Relaxed structures: Im-3m Na(110) on Pnma SrCaSi(100)

11 cells of Na(110) on 3 of SrCaSi(100), with [1-12] along [011]; the film is strained by +1.0% and −2.4% in the plane and +0.8% along its normal. The learned potential PET-MAD placed the film on the substrate, for up to three pairs of terminations. DFT then relaxed up to 6 Å on each side of the interface, with the rest of the substrate held and the rest of the film rigid, and the same atoms of each slab alone.

The interface (Ca36Na44Si36Sr36), relaxed in r2SCAN+rVV10:
152
Lattice="4.911 9.1053 0 -9.8219 9.1053 0 0 0 48" pbc="T T F"
Sr -3.683 7.402 6.808
Sr 1.228 7.402 6.808
Sr -3.683 16.507 6.808
Ca -3.689 3.647 7.44
Ca 1.222 3.647 7.44
Ca -3.689 12.752 7.44
Si -1.227 5.574 8.052
Si -6.138 14.679 8.052
Si -1.227 14.679 8.052
Si -8.596 10.054 8.629
Si -3.685 10.054 8.629
Si 1.226 10.054 8.629
Ca -6.138 8.548 9.204
Ca -1.227 8.548 9.204
Ca 3.684 8.548 9.204
Sr -1.226 2.92 10.162
Sr -6.137 12.025 10.162
Sr -1.226 12.025 10.162
Sr -3.682 6.197 10.535
Sr 1.229 6.197 10.535
Sr -3.682 15.303 10.535
Ca -8.595 9.768 11.616
Ca -3.684 9.768 11.616
Ca 1.227 9.768 11.616
Si -6.139 8.139 12.25
Si -1.228 8.139 12.25
Si 3.683 8.139 12.25
Si -3.683 3.587 12.523
Si 1.228 3.587 12.523
Si -3.683 12.692 12.523
Ca -1.228 5.227 13.211
Ca -6.139 14.332 13.211
Ca -1.228 14.332 13.211
Sr -1.228 1.633 14.23
Sr -6.139 10.739 14.23
Sr -1.228 10.739 14.23
Sr -3.683 7.472 14.576
Sr 1.228 7.472 14.576
Sr -3.683 16.578 14.576
Ca -3.683 3.878 15.595
Ca 1.228 3.878 15.595
Ca -3.683 12.984 15.595
Si -1.228 5.519 16.283
Si -6.139 14.624 16.283
Si -1.228 14.624 16.283
Si -8.594 10.071 16.556
Si -3.683 10.071 16.556
Si 1.228 10.071 16.556
Ca -6.139 8.431 17.244
Ca -1.228 8.431 17.244
Ca 3.683 8.431 17.244
Sr -1.228 2.92 18.263
Sr -6.139 12.025 18.263
Sr -1.228 12.025 18.263
Sr -3.683 6.186 18.609
Sr 1.228 6.186 18.609
Sr -3.683 15.291 18.609
Ca -8.594 9.78 19.628
Ca -3.683 9.78 19.628
Ca 1.228 9.78 19.628
Si -6.139 8.139 20.316
Si -1.228 8.139 20.316
Si 3.683 8.139 20.316
Si -3.683 3.587 20.589
Si 1.228 3.587 20.589
Si -3.683 12.692 20.589
Ca -1.228 5.227 21.277
Ca -6.139 14.332 21.277
Ca -1.228 14.332 21.277
Sr -1.228 1.633 22.296
Sr -6.139 10.739 22.296
Sr -1.228 10.739 22.296
Sr -3.683 7.472 22.642
Sr 1.228 7.472 22.642
Sr -3.683 16.578 22.642
Ca -3.683 3.878 23.661
Ca 1.228 3.878 23.661
Ca -3.683 12.984 23.661
Si -1.228 5.519 24.349
Si -6.139 14.624 24.349
Si -1.228 14.624 24.349
Si -8.594 10.071 24.622
Si -3.683 10.071 24.622
Si 1.228 10.071 24.622
Ca -6.143 8.428 25.289
Ca -1.23 8.427 25.286
Ca 3.688 8.427 25.277
Sr -1.224 2.918 26.317
Sr -6.137 12.023 26.346
Sr -1.235 12.026 26.34
Sr -3.699 6.186 26.677
Sr 1.248 6.182 26.67
Sr -3.691 15.285 26.701
Ca -8.589 9.76 27.648
Ca 1.231 9.774 27.641
Ca -3.691 9.776 27.674
Si -6.15 8.172 28.334
Si -1.224 8.184 28.304
Si 3.689 8.156 28.301
Si -3.681 3.574 28.717
Si 1.226 3.552 28.716
Si -3.683 12.662 28.755
Ca -1.216 5.329 29.301
Ca -6.138 14.397 29.382
Ca -1.243 14.43 29.382
Sr -1.215 1.726 30.226
Na 1.259 7.705 30.236
Na -3.674 7.691 30.261
Sr -6.176 10.814 30.348
Sr -1.197 10.842 30.274
Na -3.735 16.826 30.361
Na -3.571 4.365 31.938
Na 1.071 4.259 31.954
Na -3.659 13.343 32.088
Na -1.093 7.229 32.625
Na -6.151 7.17 32.74
Na 3.545 6.937 32.758
Na 1.42 9.958 33.132
Na -3.569 9.742 33.166
Na -8.996 10.009 33.699
Na -6.617 12.855 34.785
Na -0.615 13.385 34.886
Na -1.697 3.326 35.008
Na 0.587 6.046 35.339
Na -3.738 15.481 35.275
Na -3.222 6.999 35.353
Na -6.183 9.168 35.54
Na -0.653 9.712 35.527
Na -3.538 11.75 35.637
Na 3.136 8.484 35.688
Na 0.469 3.69 38.261
Na -2.656 5.346 38.261
Na 3.148 6.174 38.261
Na -5.781 7.001 38.261
Na 0.022 7.829 38.261
Na -8.907 8.657 38.261
Na -3.103 9.485 38.261
Na 2.701 10.312 38.261
Na -6.228 11.14 38.261
Na -0.424 11.968 38.261
Na -3.549 13.623 38.261
Na 0.692 1.625 41.242
Na -2.433 3.28 41.242
Na 0.246 5.764 41.242
Na -2.879 7.419 41.242
Na 2.925 8.247 41.242
Na -6.004 9.075 41.242
Na -0.201 9.903 41.242
Na -3.326 11.558 41.242
Na -6.451 13.213 41.242
Na -0.647 14.041 41.242
Na -3.772 15.697 41.242

The strained slab of Im-3m Na(110) alone (Na44), relaxed in r2SCAN+rVV10:
44
Lattice="4.911 9.1053 0 -9.8219 9.1053 0 0 0 22.4" pbc="T T F"
Na 0.475 3.684 6.729
Na -2.65 5.339 6.729
Na 3.154 6.167 6.729
Na -5.775 6.995 6.729
Na 0.029 7.823 6.729
Na -8.9 8.65 6.729
Na -3.097 9.478 6.729
Na 2.707 10.306 6.729
Na -6.222 11.134 6.729
Na -0.418 11.961 6.729
Na -3.543 13.617 6.729
Na 0.698 1.614 9.712
Na -2.427 3.27 9.712
Na 0.252 5.753 9.712
Na -2.873 7.409 9.712
Na 2.93 8.237 9.712
Na -5.999 9.064 9.712
Na -0.195 9.892 9.712
Na -3.32 11.547 9.712
Na -6.445 13.203 9.712
Na -0.641 14.031 9.712
Na -3.766 15.686 9.712
Na 0.476 3.679 12.691
Na -2.649 5.334 12.691
Na 3.155 6.162 12.691
Na -5.774 6.989 12.691
Na 0.03 7.817 12.691
Na -8.899 8.645 12.691
Na -3.096 9.473 12.691
Na 2.708 10.301 12.691
Na -6.221 11.128 12.691
Na -0.417 11.956 12.691
Na -3.542 13.612 12.691
Na 0.699 1.613 15.671
Na -2.426 3.269 15.671
Na 0.253 5.752 15.671
Na -2.872 7.407 15.671
Na 2.932 8.235 15.671
Na -5.997 9.063 15.671
Na -0.193 9.891 15.671
Na -3.319 11.546 15.671
Na -6.444 13.202 15.671
Na -0.64 14.03 15.671
Na -3.765 15.685 15.671
